Relaxed structures from a DFT study of F on C's site at the Si core of the basal 90° Shockley partial in SiC (P63mc)

They can include metastable forms and reference structures, such as a clean host or a free molecule. Learned potentials proposed many of the starting structures, and made any amorphous part.

The defect in the dipole's cell (C447FSi448, charge +1), relaxed in r2SCAN:
896
Lattice="19.5527 -20.1928 -1.5565 17.7566 20.1928 1.5522 0 0 12.3107" pbc="T T T"
Si 8.975 -2.39 -0.185
C 8.892 -5.506 -0.063
C 17.58 -17.968 -0.014
Si 19.37 -17.351 -0.01
C 19.457 -15.453 -0.01
Si 15.939 -14.796 -0.012
Si 21.245 -14.834 -0.014
C 15.977 -12.903 -0.01
C 21.29 -12.921 -0.009
Si 14.21 -12.274 -0.011
Si 19.517 -12.287 -0.009
Si 24.853 -12.315 -0.02
C 14.213 -10.4 -0.011
C 19.528 -10.391 -0.006
C 24.859 -10.398 -0.01
Si 12.433 -9.789 -0.013
Si 17.747 -9.76 -0.011
Si 28.428 -9.758 -0.015
Si 23.085 -9.748 -0.009
C 12.415 -7.916 -0.019
C 17.723 -7.868 -0.01
C 23.072 -7.837 -0.008
C 28.438 -7.829 -0.009
Si 8.885 -7.355 -0.035
Si 14.172 -7.28 -0.012
Si 19.487 -7.228 -0.012
Si 24.857 -7.187 -0.009
Si 30.234 -7.203 -0.017
C 14.131 -5.403 -0.009
C 19.435 -5.339 -0.009
C 24.827 -5.278 -0.003
C 30.259 -5.287 -0.021
Si 10.646 -4.888 -0.019
Si 5.41 -4.82 -0.021
Si 15.872 -4.742 -0.007
Si 21.197 -4.685 -0.013
Si 32.082 -4.689 -0.012
Si 26.62 -4.61 0.031
C 10.654 -3.057 -0.009
C 5.492 -2.935 -0.019
C 15.773 -2.852 0
C 21.083 -2.795 -0.013
C 32.163 -2.784 -0.017
Si 3.792 -2.251 0.01
Si 13.987 -2.251 0.003
Si 19.263 -2.183 -0.007
Si 24.643 -2.104 0.011
Si 30.376 -2.105 -0.029
C 13.784 -0.364 0.027
C 19.054 -0.302 -0.003
C 36.012 -0.308 -0.006
C 26.564 -2.678 0.092
C 4.058 -0.36 0.071
Si 5.935 0.231 0.123
Si 11.99 0.229 0.07
Si 27.17 0.543 0.371
Si 9.406 0.201 1.201
C 8.074 -3.033 1.362
Si 25.079 0.543 1.403
C 8.968 2.093 1.412
C 20.231 -17.995 1.531
C 22.125 -15.501 1.514
C 16.806 -15.434 1.526
Si 23.921 -14.874 1.519
Si 18.581 -14.816 1.525
C 23.952 -12.952 1.523
C 13.331 -12.881 1.528
C 18.63 -12.911 1.532
Si 16.86 -12.281 1.528
Si 22.184 -12.314 1.535
C 11.555 -10.409 1.527
C 16.873 -10.396 1.53
C 27.529 -10.407 1.527
Si 9.776 -9.807 1.524
Si 15.089 -9.773 1.529
Si 20.411 -9.747 1.529
Si 25.755 -9.747 1.526
C 9.768 -7.943 1.511
C 15.067 -7.891 1.526
C 20.393 -7.846 1.532
C 25.76 -7.825 1.531
Si 11.532 -7.325 1.526
Si 16.823 -7.249 1.526
Si 22.159 -7.183 1.512
Si 27.552 -7.18 1.534
C 6.259 -5.461 1.516
C 11.511 -5.464 1.529
C 16.773 -5.365 1.531
C 22.114 -5.302 1.526
C 27.556 -5.262 1.547
Si 8.031 -4.881 1.457
Si 13.242 -4.785 1.529
Si 18.522 -4.707 1.526
Si 23.893 -4.655 1.531
Si 29.386 -4.651 1.532
C 2.889 -2.879 1.541
C 13.168 -2.894 1.541
C 18.41 -2.819 1.532
C 23.775 -2.767 1.535
C 29.455 -2.755 1.533
Si 6.374 -2.368 1.525
Si 11.396 -2.311 1.526
Si 16.607 -2.207 1.54
Si 21.937 -2.158 1.531
Si 33.118 -2.175 1.527
C 1.346 -0.327 1.549
C 21.692 -0.28 1.53
C 33.361 -0.282 1.5
Si 19.892 0.339 1.54
Si 35.162 0.331 1.524
Si 29.927 0.398 1.524
C 3.357 2.176 1.545
C 14.38 2.181 1.55
C 19.724 2.229 1.541
Si 5.185 2.782 1.541
Si 10.753 2.756 1.515
Si 16.152 2.826 1.545
Si 21.468 2.873 1.54
Si 31.858 2.894 1.543
C 5.25 4.688 1.533
C 10.686 4.66 1.53
C 16.065 4.716 1.542
C 21.395 4.755 1.545
C 31.923 4.781 1.543
Si 7.057 5.303 1.507
Si 12.468 5.317 1.539
Si 17.836 5.359 1.542
Si 28.427 5.461 1.548
C 7.074 7.228 1.527
C 12.439 7.228 1.541
C 17.795 7.253 1.543
C 23.119 7.286 1.547
C 28.43 7.324 1.543
Si 10.651 7.855 1.538
Si 16.01 7.871 1.543
Si 21.341 7.889 1.544
Si 26.653 7.917 1.548
C 10.65 9.774 1.542
C 16.003 9.765 1.544
C 21.329 9.765 1.542
C 26.648 9.777 1.538
Si 14.226 10.402 1.543
Si 19.557 10.395 1.543
Si 24.87 10.382 1.54
C 24.869 12.249 1.535
C 14.249 12.308 1.546
C 19.572 12.285 1.544
Si 16.04 12.927 1.546
Si 21.348 12.894 1.542
C 16.095 14.821 1.549
C 21.39 14.775 1.543
Si 17.892 15.444 1.549
C 22.188 -10.392 1.562
Si 27.664 -2.084 1.607
C 11.155 -0.421 1.592
C 16.39 -0.324 1.558
Si 3.154 0.285 1.564
Si 14.568 0.289 1.582
C 30.084 2.291 1.558
C 24.911 2.393 1.551
Si 26.663 2.996 1.602
C 26.667 4.851 1.573
Si 23.147 5.408 1.551
C 18.004 17.34 1.555
Si 16.256 17.989 1.552
C 28.157 -0.234 1.736
C 6.747 -0.532 1.756
C 8.277 -0.531 2.47
Si 8.809 -2.362 2.905
Si 21.22 -14.906 3.032
C 21.265 -13.022 3.034
Si 23.124 -9.621 3.005
Si 8.885 -7.342 3.045
C 8.881 -5.482 3.02
Si 10.619 -4.832 3.049
Si 24.685 -2.104 3.043
C 24.41 -0.226 3.001
C 30.82 -0.247 3.014
Si 22.553 0.372 3.049
Si 7.944 2.711 2.97
C 7.954 4.638 3.024
C 17.569 -17.977 3.065
Si 19.357 -17.37 3.067
C 19.438 -15.481 3.064
Si 15.949 -14.784 3.067
C 15.982 -12.898 3.068
Si 14.211 -12.276 3.068
Si 19.519 -12.307 3.075
Si 24.844 -12.331 3.059
C 14.214 -10.403 3.067
C 19.557 -10.395 3.082
C 24.839 -10.396 3.084
Si 12.436 -9.794 3.065
Si 17.748 -9.76 3.07
Si 28.43 -9.756 3.065
C 12.423 -7.926 3.06
C 17.725 -7.868 3.067
C 23.086 -7.763 3.05
C 28.439 -7.827 3.074
Si 14.175 -7.28 3.063
Si 19.476 -7.2 3.053
Si 24.879 -7.157 3.065
Si 30.235 -7.202 3.075
C 14.135 -5.404 3.064
C 19.432 -5.324 3.065
C 24.838 -5.261 3.07
C 30.262 -5.287 3.084
Si 5.411 -4.825 3.064
Si 15.873 -4.739 3.07
Si 21.197 -4.68 3.067
Si 32.089 -4.697 3.074
Si 26.63 -4.602 3.076
C 5.498 -2.948 3.072
C 10.576 -2.937 3.056
C 15.77 -2.848 3.077
C 21.078 -2.796 3.07
C 32.182 -2.802 3.078
C 26.575 -2.675 3.078
Si 3.786 -2.26 3.08
Si 13.978 -2.244 3.085
Si 19.26 -2.184 3.073
Si 30.414 -2.109 3.07
C 3.974 -0.362 3.108
C 13.698 -0.363 3.14
C 19.044 -0.304 3.072
C 36 -0.309 3.074
Si 5.768 0.225 3.143
Si 0.503 0.306 3.091
Si 17.244 0.319 3.085
Si 32.563 0.359 3.052
C 6.072 2.115 3.061
C 11.661 2.121 3.086
C 17.069 2.21 3.082
C 22.354 2.256 3.081
C 32.71 2.255 3.076
C 27.527 2.382 3.148
Si 2.491 2.799 3.084
Si 13.452 2.785 3.089
Si 18.823 2.85 3.079
Si 24.071 2.937 3.101
Si 34.484 2.865 3.076
Si 29.277 3.002 3.093
C 13.374 4.684 3.08
C 18.739 4.735 3.08
C 24.031 4.806 3.101
C 29.302 4.854 3.083
Si 9.759 5.278 3.064
Si 15.155 5.338 3.082
Si 20.499 5.378 3.082
Si 25.784 5.449 3.107
Si 31.071 5.437 3.082
C 9.752 7.209 3.075
C 15.118 7.241 3.082
C 20.462 7.265 3.082
C 25.772 7.314 3.091
Si 7.974 7.862 3.069
Si 13.33 7.862 3.081
Si 18.681 7.88 3.081
Si 23.995 7.905 3.086
Si 29.313 7.92 3.082
C 13.327 9.768 3.083
C 18.67 9.765 3.082
C 23.985 9.77 3.08
Si 11.55 10.421 3.081
Si 16.897 10.399 3.082
Si 22.212 10.389 3.081
C 11.565 12.345 3.085
C 16.917 12.296 3.084
C 22.218 12.268 3.08
Si 18.7 12.914 3.084
Si 23.992 12.864 3.073
Si 13.366 12.951 3.084
C 18.753 14.803 3.086
C 13.411 14.851 3.085
Si 20.539 15.42 3.084
Si 15.222 15.464 3.087
C 15.328 17.363 3.088
Si 18.912 17.969 3.094
Si 11.82 0.22 3.187
Si 27.876 0.57 3.442
Si 8.339 0.207 4.292
C 8.059 -3.011 4.495
Si 29.97 0.542 4.472
C 8.795 2.078 4.502
C 20.228 -17.996 4.607
C 22.119 -15.488 4.603
C 16.804 -15.44 4.606
Si 23.959 -14.932 4.596
Si 18.581 -14.83 4.607
C 23.982 -13.038 4.596
C 13.327 -12.888 4.607
C 18.628 -12.925 4.606
Si 22.173 -12.748 4.6
Si 16.859 -12.284 4.607
F 22.178 -11.115 4.594
C 11.555 -10.409 4.603
C 16.872 -10.397 4.607
C 27.529 -10.405 4.599
Si 9.776 -9.808 4.598
Si 15.088 -9.772 4.605
Si 25.759 -9.739 4.603
Si 20.339 -9.63 4.608
C 9.769 -7.945 4.584
C 15.068 -7.888 4.604
C 20.375 -7.78 4.607
C 25.756 -7.814 4.608
Si 11.531 -7.322 4.589
Si 16.825 -7.247 4.607
Si 22.17 -7.174 4.608
Si 27.549 -7.167 4.613
C 6.259 -5.466 4.597
C 11.51 -5.458 4.582
C 16.774 -5.364 4.609
C 22.125 -5.291 4.608
C 27.536 -5.234 4.625
Si 8.022 -4.872 4.556
Si 13.248 -4.796 4.603
Si 18.522 -4.707 4.61
Si 23.908 -4.64 4.607
Si 29.342 -4.599 4.609
C 2.892 -2.874 4.621
C 13.182 -2.916 4.613
C 18.41 -2.82 4.613
C 23.811 -2.746 4.599
C 29.338 -2.626 4.605
Si 11.415 -2.364 4.626
Si 6.378 -2.308 4.608
Si 16.608 -2.208 4.617
Si 21.949 -2.153 4.603
Si 33.127 -2.177 4.609
C 1.36 -0.329 4.64
C 16.404 -0.324 4.624
C 21.692 -0.279 4.58
C 33.359 -0.286 4.607
Si 14.593 0.291 4.64
Si 19.89 0.339 4.602
Si 35.156 0.326 4.617
Si 25.119 0.397 4.6
C 3.369 2.17 4.632
C 14.396 2.184 4.623
C 19.719 2.228 4.616
C 24.958 2.292 4.633
C 30.141 2.392 4.621
Si 10.683 2.684 4.598
Si 5.209 2.752 4.621
Si 16.16 2.829 4.621
Si 21.462 2.873 4.617
Si 31.891 2.936 4.617
C 10.652 4.62 4.61
C 5.265 4.652 4.603
C 16.07 4.718 4.619
C 21.393 4.756 4.621
C 26.664 4.837 4.649
C 31.942 4.809 4.619
Si 7.067 5.284 4.585
Si 12.451 5.297 4.616
Si 17.839 5.36 4.62
Si 23.14 5.421 4.627
Si 28.427 5.45 4.631
C 7.071 7.222 4.604
C 12.43 7.217 4.618
C 17.797 7.254 4.62
C 23.115 7.294 4.624
C 28.429 7.318 4.623
Si 10.649 7.856 4.615
Si 16.011 7.872 4.62
Si 21.339 7.892 4.622
Si 26.653 7.916 4.626
C 10.651 9.775 4.619
C 16.004 9.766 4.621
C 21.327 9.767 4.62
C 26.647 9.775 4.616
Si 14.227 10.405 4.621
Si 19.556 10.395 4.621
Si 24.871 10.384 4.617
C 14.249 12.311 4.623
C 19.571 12.284 4.622
C 24.87 12.253 4.612
Si 16.04 12.928 4.623
Si 21.347 12.893 4.62
C 16.094 14.822 4.625
C 21.389 14.774 4.621
Si 17.892 15.445 4.626
C 18.003 17.343 4.632
Si 16.253 17.988 4.629
Si 27.384 -2.053 4.674
C 6.594 -0.412 4.686
Si 3.18 0.278 4.666
Si 26.669 2.978 4.676
C 11.024 -0.534 4.836
C 26.894 -0.225 4.799
C 9.482 -0.557 5.513
Si 8.975 -2.39 5.97
C 17.573 -17.977 6.142
Si 19.361 -17.37 6.148
C 19.441 -15.482 6.148
Si 15.939 -14.798 6.144
C 15.975 -12.905 6.144
Si 14.208 -12.274 6.144
Si 19.52 -12.307 6.135
Si 24.841 -12.329 6.134
C 14.212 -10.4 6.142
C 19.556 -10.395 6.131
C 24.835 -10.395 6.12
Si 12.433 -9.789 6.141
Si 17.748 -9.759 6.142
Si 28.43 -9.756 6.138
C 12.416 -7.916 6.136
C 17.726 -7.866 6.147
C 28.439 -7.827 6.146
Si 8.885 -7.355 6.12
Si 14.173 -7.279 6.143
Si 30.235 -7.202 6.138
C 8.892 -5.506 6.092
C 14.132 -5.403 6.146
C 30.26 -5.286 6.135
Si 10.645 -4.888 6.136
Si 5.41 -4.819 6.134
Si 15.873 -4.741 6.149
Si 21.199 -4.678 6.15
Si 32.082 -4.689 6.144
C 10.654 -3.057 6.146
C 5.492 -2.933 6.136
C 21.084 -2.791 6.145
C 32.163 -2.784 6.139
Si 30.376 -2.105 6.127
C 36.01 -0.312 6.15
C 24.233 -0.25 6.104
C 30.642 -0.215 6.079
Si 22.489 0.363 6.13
Si 32.495 0.368 6.124
C 11.688 2.122 6.141
Si 7.954 2.715 6.09
C 7.956 4.642 6.125
Si 9.759 5.282 6.144
Si 7.972 7.864 6.146
Si 21.223 -14.906 6.177
C 21.268 -13.02 6.17
Si 23.118 -9.618 6.2
C 23.086 -7.761 6.165
Si 19.477 -7.199 6.162
Si 24.878 -7.155 6.151
C 19.434 -5.323 6.153
C 24.836 -5.257 6.152
Si 26.627 -4.599 6.187
C 15.774 -2.851 6.156
C 26.568 -2.671 6.248
Si 3.791 -2.25 6.166
Si 13.987 -2.25 6.158
Si 19.263 -2.182 6.151
Si 24.644 -2.1 6.168
C 4.056 -0.358 6.226
C 13.784 -0.363 6.182
C 19.054 -0.301 6.153
Si 11.99 0.229 6.226
Si 0.498 0.304 6.167
Si 17.239 0.319 6.166
C 6.101 2.125 6.183
C 17.066 2.21 6.162
C 22.345 2.255 6.152
C 32.697 2.254 6.155
C 27.515 2.359 6.227
Si 2.484 2.799 6.167
Si 13.464 2.797 6.153
Si 18.823 2.848 6.159
Si 24.066 2.941 6.155
Si 29.269 2.949 6.176
Si 34.478 2.858 6.158
C 13.379 4.69 6.155
C 18.739 4.734 6.159
C 24.028 4.808 6.159
C 29.295 4.822 6.169
Si 15.158 5.341 6.156
Si 20.5 5.377 6.161
Si 25.783 5.446 6.181
Si 31.064 5.426 6.16
C 9.751 7.212 6.152
C 15.12 7.242 6.158
C 20.462 7.265 6.161
C 25.771 7.312 6.167
Si 13.331 7.861 6.156
Si 18.681 7.88 6.16
Si 23.994 7.905 6.163
Si 29.313 7.921 6.16
C 13.329 9.766 6.158
C 18.67 9.765 6.16
C 23.985 9.77 6.157
Si 11.553 10.416 6.158
Si 16.897 10.399 6.16
Si 22.212 10.389 6.158
C 11.572 12.333 6.163
C 16.917 12.296 6.162
C 22.218 12.267 6.158
Si 13.369 12.948 6.164
Si 18.7 12.915 6.161
Si 23.993 12.862 6.153
C 13.416 14.847 6.167
C 18.753 14.804 6.164
Si 20.54 15.422 6.163
Si 15.225 15.463 6.166
C 15.334 17.36 6.169
Si 18.913 17.968 6.174
Si 5.934 0.228 6.278
Si 27.17 0.543 6.527
Si 9.406 0.2 7.356
C 8.074 -3.032 7.518
C 22.188 -10.391 7.648
Si 8.031 -4.881 7.612
Si 25.079 0.544 7.56
C 8.967 2.093 7.568
C 20.231 -17.995 7.69
C 22.125 -15.501 7.698
C 16.806 -15.434 7.683
Si 23.921 -14.874 7.679
Si 18.581 -14.816 7.684
C 23.952 -12.952 7.674
C 13.331 -12.881 7.683
C 18.631 -12.912 7.677
Si 16.86 -12.281 7.68
Si 22.184 -12.313 7.67
C 11.555 -10.409 7.681
C 16.872 -10.396 7.679
C 27.529 -10.407 7.673
Si 9.776 -9.807 7.679
Si 15.089 -9.773 7.681
Si 20.411 -9.747 7.683
Si 25.754 -9.747 7.678
C 9.768 -7.943 7.666
C 15.067 -7.891 7.681
C 20.393 -7.846 7.683
C 25.76 -7.825 7.683
Si 11.532 -7.325 7.681
Si 16.823 -7.249 7.687
Si 22.159 -7.183 7.703
Si 27.552 -7.18 7.69
C 6.258 -5.46 7.671
C 11.511 -5.464 7.684
C 16.773 -5.364 7.687
C 22.114 -5.302 7.692
C 27.556 -5.262 7.702
Si 13.242 -4.785 7.684
Si 18.522 -4.707 7.692
Si 23.893 -4.655 7.691
Si 29.386 -4.651 7.689
C 2.889 -2.879 7.697
C 13.168 -2.894 7.696
C 18.41 -2.819 7.691
C 23.775 -2.767 7.692
C 29.455 -2.755 7.689
Si 6.374 -2.367 7.682
Si 11.396 -2.311 7.681
Si 16.607 -2.207 7.697
Si 21.937 -2.158 7.69
Si 33.117 -2.177 7.683
C 11.155 -0.421 7.747
C 1.345 -0.329 7.707
C 16.39 -0.324 7.714
C 21.692 -0.28 7.686
C 33.359 -0.284 7.656
Si 3.153 0.283 7.724
Si 14.568 0.289 7.738
Si 19.892 0.339 7.696
Si 35.159 0.325 7.68
Si 29.927 0.397 7.68
C 3.355 2.175 7.708
C 14.38 2.181 7.705
C 19.724 2.229 7.697
C 30.083 2.29 7.714
C 24.911 2.393 7.707
Si 5.188 2.767 7.706
Si 10.752 2.757 7.67
Si 16.152 2.826 7.701
Si 21.468 2.873 7.695
Si 31.857 2.893 7.699
C 5.258 4.663 7.702
C 10.685 4.661 7.686
C 16.065 4.716 7.697
C 21.395 4.755 7.7
C 31.923 4.78 7.698
C 26.666 4.851 7.729
Si 7.06 5.299 7.666
Si 12.468 5.317 7.694
Si 17.836 5.359 7.698
Si 23.147 5.408 7.706
Si 28.427 5.46 7.704
C 7.067 7.231 7.681
C 12.439 7.228 7.695
C 17.795 7.253 7.698
C 23.119 7.286 7.702
C 28.429 7.324 7.698
Si 10.651 7.855 7.692
Si 16.01 7.871 7.698
Si 21.341 7.889 7.7
Si 26.653 7.917 7.703
C 10.652 9.774 7.696
C 16.004 9.765 7.699
C 21.329 9.766 7.698
C 26.647 9.777 7.694
Si 14.227 10.403 7.699
Si 19.557 10.395 7.699
Si 24.869 10.383 7.695
C 24.869 12.249 7.69
C 14.249 12.308 7.702
C 19.572 12.285 7.7
Si 16.04 12.927 7.702
Si 21.348 12.894 7.697
C 16.095 14.821 7.704
C 21.39 14.775 7.698
Si 17.892 15.443 7.705
C 18.005 17.339 7.711
Si 16.256 17.986 7.707
Si 27.664 -2.085 7.764
Si 26.663 2.996 7.758
C 6.746 -0.531 7.914
C 28.157 -0.234 7.893
C 8.277 -0.531 8.626
Si 8.809 -2.362 9.061
Si 7.944 2.712 9.127
C 17.575 -17.967 9.221
Si 19.366 -17.35 9.225
C 19.454 -15.452 9.222
Si 15.95 -14.782 9.223
Si 21.242 -14.833 9.223
C 15.984 -12.896 9.222
C 21.288 -12.92 9.215
Si 14.212 -12.276 9.223
Si 19.516 -12.287 9.219
Si 24.855 -12.316 9.213
C 14.215 -10.403 9.221
C 19.527 -10.391 9.218
C 24.86 -10.399 9.214
Si 12.436 -9.793 9.219
Si 17.745 -9.761 9.223
Si 28.427 -9.757 9.219
Si 23.085 -9.749 9.217
C 12.422 -7.926 9.214
C 17.722 -7.869 9.223
C 23.072 -7.837 9.223
C 28.438 -7.828 9.229
Si 8.885 -7.342 9.2
Si 14.174 -7.281 9.219
Si 19.486 -7.228 9.227
Si 24.858 -7.189 9.224
Si 30.234 -7.203 9.231
C 8.881 -5.482 9.175
C 14.134 -5.404 9.219
C 19.433 -5.341 9.227
C 24.83 -5.281 9.224
C 30.261 -5.287 9.24
Si 5.411 -4.825 9.22
Si 10.619 -4.832 9.204
Si 15.872 -4.74 9.226
Si 21.194 -4.687 9.23
Si 32.088 -4.697 9.23
Si 26.623 -4.612 9.231
C 5.498 -2.948 9.228
C 10.576 -2.938 9.211
C 15.77 -2.848 9.233
C 21.077 -2.8 9.228
C 32.182 -2.803 9.234
C 26.572 -2.682 9.234
Si 3.786 -2.26 9.236
Si 13.978 -2.244 9.241
Si 19.26 -2.184 9.231
Si 24.684 -2.108 9.201
Si 30.413 -2.109 9.226
C 19.044 -0.304 9.229
C 36 -0.309 9.231
C 24.41 -0.228 9.157
C 30.819 -0.248 9.17
Si 17.244 0.319 9.241
Si 22.554 0.372 9.205
Si 32.563 0.359 9.208
C 6.072 2.116 9.227
C 11.661 2.121 9.241
C 17.069 2.21 9.237
C 22.354 2.255 9.237
C 32.71 2.254 9.232
Si 13.452 2.785 9.245
Si 18.823 2.85 9.234
Si 34.484 2.865 9.232
Si 29.277 3.001 9.249
C 7.955 4.639 9.182
C 13.374 4.684 9.235
C 18.739 4.735 9.236
C 29.302 4.853 9.238
Si 9.759 5.278 9.22
Si 15.155 5.338 9.237
Si 20.499 5.378 9.238
Si 31.071 5.437 9.237
C 9.752 7.209 9.229
C 15.118 7.241 9.237
C 20.462 7.265 9.238
C 25.772 7.314 9.246
Si 7.974 7.863 9.224
Si 13.33 7.862 9.237
Si 18.681 7.88 9.237
Si 23.995 7.905 9.241
Si 29.313 7.92 9.237
C 13.327 9.768 9.238
C 18.67 9.766 9.237
C 23.985 9.771 9.235
Si 11.55 10.421 9.236
Si 16.897 10.399 9.238
Si 22.212 10.389 9.236
C 11.565 12.344 9.24
C 16.917 12.296 9.24
C 22.218 12.268 9.235
Si 18.7 12.914 9.239
Si 23.992 12.865 9.229
Si 13.366 12.951 9.239
C 18.753 14.803 9.242
C 13.41 14.851 9.241
Si 20.54 15.42 9.24
Si 15.222 15.464 9.243
C 15.327 17.362 9.244
C 3.974 -0.362 9.267
C 13.698 -0.363 9.295
Si 5.768 0.226 9.304
Si 11.82 0.22 9.342
Si 0.503 0.306 9.25
C 27.527 2.381 9.304
Si 2.49 2.8 9.256
Si 24.071 2.937 9.257
C 24.031 4.806 9.256
Si 25.783 5.449 9.263
Si 18.912 17.968 9.25
Si 27.876 0.569 9.599
Si 8.34 0.208 10.448
Si 29.97 0.543 10.628
C 9.769 -7.946 10.739
Si 11.53 -7.322 10.745
C 11.509 -5.458 10.737
Si 8.023 -4.872 10.711
C 8.06 -3.011 10.651
C 21.693 -0.281 10.735
C 8.797 2.078 10.658
Si 7.065 5.289 10.743
C 20.231 -17.985 10.762
C 22.121 -15.471 10.758
C 16.807 -15.435 10.761
Si 23.921 -14.857 10.752
Si 18.585 -14.812 10.762
C 13.328 -12.887 10.762
C 18.631 -12.911 10.761
C 23.953 -12.941 10.752
Si 16.861 -12.28 10.762
Si 22.182 -12.297 10.757
C 11.556 -10.409 10.759
C 16.867 -10.395 10.762
C 22.189 -10.393 10.76
C 27.531 -10.409 10.755
Si 9.777 -9.808 10.754
Si 15.089 -9.772 10.76
Si 20.409 -9.754 10.761
Si 25.757 -9.75 10.758
C 15.066 -7.888 10.76
C 20.392 -7.853 10.762
C 25.756 -7.826 10.763
Si 16.823 -7.249 10.762
Si 22.166 -7.211 10.762
Si 27.543 -7.173 10.768
C 6.259 -5.467 10.752
C 16.771 -5.365 10.764
C 22.123 -5.315 10.764
C 27.532 -5.24 10.781
Si 13.248 -4.796 10.759
Si 18.522 -4.714 10.765
Si 23.902 -4.657 10.762
Si 29.339 -4.601 10.765
C 2.892 -2.874 10.777
C 13.182 -2.916 10.768
C 18.409 -2.824 10.768
C 23.808 -2.757 10.754
C 29.337 -2.628 10.761
Si 11.415 -2.364 10.781
Si 6.378 -2.308 10.764
Si 16.608 -2.209 10.772
Si 21.949 -2.157 10.758
Si 33.128 -2.176 10.764
Si 27.381 -2.058 10.829
C 6.596 -0.412 10.844
C 1.361 -0.327 10.797
C 16.404 -0.325 10.779
C 33.361 -0.283 10.762
Si 3.182 0.281 10.825
Si 14.594 0.291 10.795
Si 19.891 0.339 10.757
Si 35.159 0.332 10.773
Si 25.119 0.396 10.755
C 3.372 2.171 10.794
C 14.396 2.183 10.778
C 19.719 2.228 10.772
C 24.958 2.292 10.788
C 30.142 2.393 10.777
Si 10.684 2.684 10.754
Si 5.205 2.768 10.785
Si 16.16 2.829 10.776
Si 21.462 2.873 10.772
Si 31.892 2.937 10.773
Si 26.669 2.978 10.831
C 10.653 4.62 10.765
C 5.257 4.678 10.772
C 16.07 4.718 10.775
C 21.393 4.757 10.776
C 26.664 4.837 10.804
C 31.943 4.81 10.774
Si 12.451 5.297 10.771
Si 17.838 5.36 10.775
Si 23.14 5.421 10.782
Si 28.427 5.45 10.787
C 7.076 7.221 10.759
C 12.431 7.217 10.773
C 17.797 7.254 10.776
C 23.115 7.294 10.78
C 28.43 7.318 10.779
Si 10.649 7.855 10.769
Si 16.011 7.872 10.775
Si 21.339 7.892 10.777
Si 26.653 7.916 10.782
C 10.65 9.774 10.773
C 16.004 9.766 10.776
C 21.327 9.767 10.775
C 26.648 9.775 10.771
Si 14.227 10.405 10.776
Si 19.556 10.395 10.776
Si 24.871 10.384 10.772
C 14.249 12.311 10.778
C 19.571 12.284 10.777
C 24.87 12.253 10.767
Si 16.04 12.928 10.779
Si 21.347 12.893 10.775
C 16.094 14.822 10.781
C 21.389 14.774 10.777
Si 17.892 15.445 10.782
C 18.003 17.343 10.788
Si 16.253 17.988 10.785
C 11.024 -0.534 10.991
C 26.894 -0.228 10.954
C 9.483 -0.557 11.668
C 30.643 -0.214 12.234
Si 7.955 2.717 12.245
C 24.233 -0.252 12.259
Si 0.5 0.313 12.322
Si 17.239 0.319 12.321
Si 22.489 0.362 12.284
Si 32.497 0.37 12.28
C 6.102 2.131 12.338
C 11.688 2.122 12.297
C 17.066 2.21 12.318
C 22.345 2.254 12.307
C 32.7 2.257 12.311
Si 2.486 2.82 12.322
Si 13.464 2.797 12.308
Si 18.823 2.848 12.314
Si 24.066 2.941 12.31
Si 29.269 2.95 12.331
Si 34.481 2.865 12.313
C 7.957 4.643 12.281
C 13.38 4.69 12.311
C 18.739 4.734 12.315
C 24.028 4.808 12.314
C 29.295 4.823 12.324
Si 9.759 5.282 12.299
Si 15.158 5.341 12.312
Si 20.499 5.377 12.316
Si 25.783 5.446 12.336
Si 31.065 5.426 12.315
C 9.754 7.211 12.307
C 15.12 7.242 12.313
C 20.462 7.265 12.316
C 25.771 7.312 12.323
Si 7.976 7.862 12.302
Si 13.331 7.861 12.311
Si 18.681 7.88 12.315
Si 23.995 7.905 12.318
Si 29.314 7.921 12.315
C 13.328 9.766 12.313
C 18.67 9.765 12.315
C 23.986 9.77 12.312
Si 11.551 10.416 12.314
Si 16.897 10.398 12.316
Si 22.212 10.389 12.314
C 11.571 12.333 12.318
C 16.917 12.296 12.317
C 22.219 12.267 12.313
Si 13.368 12.948 12.319
Si 18.7 12.915 12.317
Si 23.993 12.862 12.308
C 13.416 14.847 12.323
C 18.753 14.804 12.319
Si 20.54 15.422 12.318
Si 15.225 15.463 12.321
C 15.334 17.361 12.325
Si 18.914 17.97 12.331
C 27.515 2.358 12.382
